Relaxed surfaces of MnGa2 (P4/mmm)

Miller indices refer to the conventional cell with roughly a = 2.9 Å, c = 5.9 Å. A slab's termination, or an adsorbate's site, needn't be the most stable one. Unless it was free, the lattice is the bulk crystal's, which may come from another functional.

A (001) slab with N added as an adsorbate (20 Ga, 10 Mn and 1 N atoms, net moment 0.3 μB), relaxed in RPBE with the first 15 atoms held:
31
Lattice="2.7704 5.5409 0 -5.5409 2.7704 0 0 0 23.9827" pbc="T T F"
Ga -1.385 1.385 5.886
Ga -4.156 4.156 5.886
Ga -1.385 4.156 5.886
Ga 1.385 4.156 5.886
Ga -1.385 6.926 5.886
Mn 0 0 7.662
Mn -2.77 2.77 7.662
Mn 0 2.77 7.662
Mn -2.77 5.541 7.662
Mn 0 5.541 7.662
Ga -1.385 1.385 9.447
Ga -4.156 4.156 9.447
Ga -1.385 4.156 9.447
Ga 1.385 4.156 9.447
Ga -1.385 6.926 9.447
Ga -1.382 1.386 12.027
Ga -4.157 4.159 12.027
Ga -1.384 4.152 12.027
Ga 1.382 4.155 12.027
Ga -1.385 6.926 12.02
Mn -2.789 2.776 13.817
Mn 0 2.77 13.811
Mn -2.752 5.536 13.817
Mn 0.005 5.559 13.817
Mn -2.776 8.293 13.817
Ga -1.414 1.387 15.585
Ga -4.158 4.127 15.585
Ga -1.383 4.184 15.585
Ga 1.414 4.154 15.585
Ga -1.385 6.926 15.656
N 0 2.77 16.276

A (001) slab with O added as an adsorbate (20 Ga, 10 Mn and 1 O atoms, net moment 0.8 μB), relaxed in RPBE with the first 15 atoms held:
31
Lattice="2.7704 5.5409 0 -5.5409 2.7704 0 0 0 23.9827" pbc="T T F"
Ga -1.385 1.385 5.886
Ga -4.156 4.156 5.886
Ga -1.385 4.156 5.886
Ga 1.385 4.156 5.886
Ga -1.385 6.926 5.886
Mn 0 0 7.662
Mn -2.77 2.77 7.662
Mn 0 2.77 7.662
Mn -2.77 5.541 7.662
Mn 0 5.541 7.662
Ga -1.385 1.385 9.447
Ga -4.156 4.156 9.447
Ga -1.385 4.156 9.447
Ga 1.385 4.156 9.447
Ga -1.385 6.926 9.447
Ga -1.385 1.385 12.015
Ga -4.135 4.169 12.02
Ga -1.378 4.156 12.043
Ga 1.378 4.155 12.043
Ga -1.406 6.913 12.02
Mn 0.047 2.74 13.82
Mn -5.533 2.768 13.767
Mn -2.779 2.773 13.767
Mn -0.047 5.571 13.82
Mn -2.77 5.541 13.925
Ga -1.385 1.385 15.443
Ga -1.352 4.107 15.534
Ga 1.352 4.204 15.534
Ga -4.146 4.12 15.645
Ga -1.394 6.962 15.645
O -4.156 2.77 16.959

A (001) slab (20 Ga and 10 Mn atoms), relaxed in RPBE with the first 15 atoms held:
30
Lattice="2.7704 5.5409 0 -5.5409 2.7704 0 0 0 23.9827" pbc="T T F"
Ga -1.385 1.385 5.886
Ga -4.156 4.156 5.886
Ga -1.385 4.156 5.886
Ga 1.385 4.156 5.886
Ga -1.385 6.926 5.886
Mn 0 0 7.662
Mn -2.77 2.77 7.662
Mn 0 2.77 7.662
Mn -2.77 5.541 7.662
Mn 0 5.541 7.662
Ga -1.385 1.385 9.447
Ga -4.156 4.156 9.447
Ga -1.385 4.156 9.447
Ga 1.385 4.156 9.447
Ga -1.385 6.926 9.447
Ga -1.385 1.385 12.031
Ga -4.155 4.157 12.032
Ga -1.384 4.156 12.035
Ga 1.384 4.155 12.035
Ga -1.386 6.925 12.032
Mn -5.539 2.77 13.814
Mn -2.772 2.771 13.814
Mn -0.001 2.768 13.821
Mn -2.77 5.541 13.823
Mn 0.001 5.543 13.821
Ga -1.385 1.385 15.594
Ga -4.159 4.151 15.599
Ga -1.386 4.156 15.594
Ga 1.386 4.155 15.594
Ga -1.382 6.931 15.599
